Relaxed crystal structures

HfSnO4 (Cmmm), relaxed in HSEsol:
{"group": "Cmmm", "cell": {"a": 6.725, "b": 6.778, "c": 3.181}, "sites": [["Hf", "2a", 0, 0, 0], ["Sn", "2c", 0.5, 0, 0.5], ["O", "4h", 0.196, 0, 0.5], ["O", "4i", 0, 0.3069, 0]]}

HfSnO4 (P2/c), relaxed in HSEsol:
{"group": "P2/c", "cell": {"a": 4.801, "b": 5.686, "c": 5.195, "beta": 88.77}, "sites": [["Hf", "2e", 0, 0.1746, 0.25], ["Sn", "2f", 0.5, 0.6672, 0.25], ["O", "4g", 0.2273, 0.892, 0.4167], ["O", "4g", 0.2739, 0.3931, 0.4261]]}

ScHfSbO6 (P312), relaxed in r2SCAN:
{"group": "P312", "cell": {"a": 5.263, "c": 4.546}, "sites": [["Sc", "1a", 0, 0, 0], ["Hf", "1d", "1/3", "2/3", 0.5], ["Sb", "1f", "2/3", "1/3", 0.5], ["O", "6l", 0.3489, 0.0129, 0.2632]]}
